Relaxed surfaces of AlMgSiP3 (C2221)

Miller indices refer to the conventional cell with roughly a = 15.8 Å, b = 5.6 Å, c = 5.6 Å. A slab's termination, or an adsorbate's site, needn't be the most stable one. Unless it was free, the lattice is the bulk crystal's, which may come from another functional.

A (310) slab (6 Al, 6 Mg, 18 P and 6 Si atoms), relaxed in r2SCAN:
36
Lattice="5.5288 0 0 0 11.6354 0 0 0 24.2345" pbc="T T F"
P 1.266 10.397 6.875
P 1.626 3.023 7.156
P 1.351 6.821 7.288
Mg 0.235 0.966 7.484
Si 0.339 8.72 7.769
Al 0.313 4.8 7.873
Mg 2.621 10.681 9.028
Si 2.655 2.958 9.129
P 3.935 4.842 9.224
Al 2.743 6.872 9.211
P 4.217 8.722 9.244
P 4.023 1.154 9.268
P 1.294 2.984 10.96
Si 5.431 1.195 11.07
P 1.161 10.947 11.124
Mg 5.465 5.106 11.233
P 1.483 7.101 11.243
Al 5.45 8.923 11.281
P 4.247 1.257 12.991
Mg 2.701 3.252 13.001
Al 2.686 11.07 12.954
P 3.926 9.046 13.111
Si 2.667 7.163 13.165
P 4.059 5.374 13.275
Al 5.507 1.486 15.024
P 1.17 3.516 15.01
P 1.259 7.204 14.967
P 1.453 11.272 14.99
Si 5.419 5.4 15.105
Mg 5.386 9.313 15.206
Al 3.077 3.558 16.362
Si 3.104 11.274 16.466
Mg 2.999 7.392 16.75
P 4.115 1.537 16.947
P 4.391 5.335 17.078
P 4.03 9.597 17.36

A (310) slab (6 Al, 6 Mg, 18 P and 6 Si atoms), relaxed in r2SCAN:
36
Lattice="5.5288 0 0 0 11.6354 0 0 0 24.1311" pbc="T T F"
P 3.857 0.732 6.979
P 4.412 4.528 7.01
P 4.266 8.755 7.228
Mg 3.046 6.542 7.53
Al 3.066 2.827 7.685
Si 3.05 10.523 7.764
Mg 5.457 0.935 8.965
Al 5.367 4.761 9.13
Si 5.481 8.624 9.118
P 1.286 10.464 9.053
P 1.179 6.751 9.211
P 1.401 2.94 9.31
P 4.239 8.71 11.013
P 4.1 1.213 11.13
P 3.907 4.868 11.059
Al 2.677 6.896 11.084
Si 2.674 2.972 11.179
Mg 2.73 10.742 11.15
Si 5.438 1.207 12.952
P 1.335 2.966 13.001
Mg 5.494 5.073 12.981
Al 5.442 8.918 13.048
P 1.475 7.105 13.118
P 1.142 10.946 13.072
P 4.165 1.239 14.821
P 3.943 9.064 14.92
Si 2.717 7.191 15.013
Al 2.602 11.053 15.001
P 4.05 5.35 15.078
Mg 2.692 3.244 15.166
Al 0.301 1.352 16.446
Si 0.286 5.291 16.367
Mg 0.282 9.272 16.601
P 1.502 7.059 16.904
P 1.648 11.286 17.121
P 1.093 3.447 17.152

A (011) slab (12 Al, 12 Mg, 36 P and 12 Si atoms), relaxed in r2SCAN:
72
Lattice="7.9363 0 0 0 15.8044 0 0 0 24.6039" pbc="T T F"
P 7.901 2.669 6.929
P 4.156 7.969 6.934
P 3.824 12.993 7.157
P 7.797 7.754 7.349
P 0.261 13.143 7.304
P 4.031 2.591 7.399
Mg 2.016 9.121 7.575
Mg 5.951 14.217 7.65
Si 5.899 8.854 7.747
Al 1.877 3.609 7.767
Al 6.088 3.745 7.809
Si 2.122 14.126 7.836
P 2.102 0.094 9.149
P 5.96 10.631 9.064
Mg 7.895 1.429 9.16
Mg 3.996 6.727 9.161
Si 3.98 1.377 9.293
P 1.865 5.37 9.301
Si 0.021 6.677 9.313
Al 0.039 11.907 9.295
Al 3.97 11.944 9.277
P 5.811 0.077 9.481
P 6.103 5.38 9.482
P 2.021 10.617 9.571
P 3.872 2.698 11.137
P 0.067 7.972 11.185
Al 1.948 4.08 11.325
Mg 5.896 9.348 11.287
P 4.078 13.222 11.308
P 7.683 13.23 11.258
Mg 1.907 14.53 11.311
Si 5.88 14.59 11.35
P -0.001 2.692 11.411
Al 5.897 3.959 11.373
P 3.776 7.973 11.393
Si 1.915 9.26 11.37
P 5.969 0.071 13.211
Si 7.831 1.357 13.234
P 1.81 10.594 13.193
Al 3.849 11.861 13.231
Mg 3.849 1.445 13.317
P 2.063 5.328 13.346
P 5.668 5.32 13.296
Mg 7.839 6.628 13.292
Si 3.865 6.687 13.254
Al 7.798 11.982 13.279
P 1.742 0.07 13.419
P 5.873 10.6 13.467
P 7.725 2.715 15.032
P 3.935 7.979 15.123
P 3.642 13.283 15.122
Al 1.771 4.004 15.309
Al 5.775 4.041 15.327
Si 5.766 9.28 15.311
P 7.88 13.273 15.303
Si 1.789 14.579 15.291
Mg 1.85 9.331 15.444
Mg 5.75 14.629 15.442
P 3.786 2.729 15.54
P 7.643 7.997 15.455
Si 7.623 6.224 16.768
Al 7.868 11.511 16.837
Al 3.657 11.647 16.795
Si 3.847 0.952 16.857
Mg 7.73 1.219 17.029
Mg 3.794 6.315 16.954
P 5.715 10.493 17.205
P 1.548 5.24 17.3
P 1.949 15.657 17.255
P 5.922 5.091 17.447
P 5.589 0.067 17.67
P 1.844 10.571 17.675

A (100) slab (4 Al, 4 Mg, 12 P and 4 Si atoms), relaxed in r2SCAN:
24
Lattice="5.5288 0 0 0 5.6936 0 0 0 30.0051" pbc="T T F"
P 3.878 1.359 8.34
P 1.651 4.335 8.34
Al 0 0 9.108
Mg 0 2.847 9.56
Si 2.764 0 9.68
P 1.323 1.195 11.028
P 4.205 4.499 11.028
Mg 2.764 2.847 12.26
Si 0 0 12.411
P 4.257 1.35 13.684
P 1.271 4.343 13.684
Al 2.764 0 14.97
Al 0 2.847 15.035
P 1.493 1.496 16.321
P 4.036 4.197 16.321
Si 2.764 2.847 17.594
Mg 0 0 17.745
P 4.088 1.652 18.977
P 1.441 4.042 18.977
Si 0 2.847 20.325
Mg 2.764 0 20.446
Al 2.764 2.847 20.897
P 1.113 1.488 21.666
P 4.416 4.206 21.666
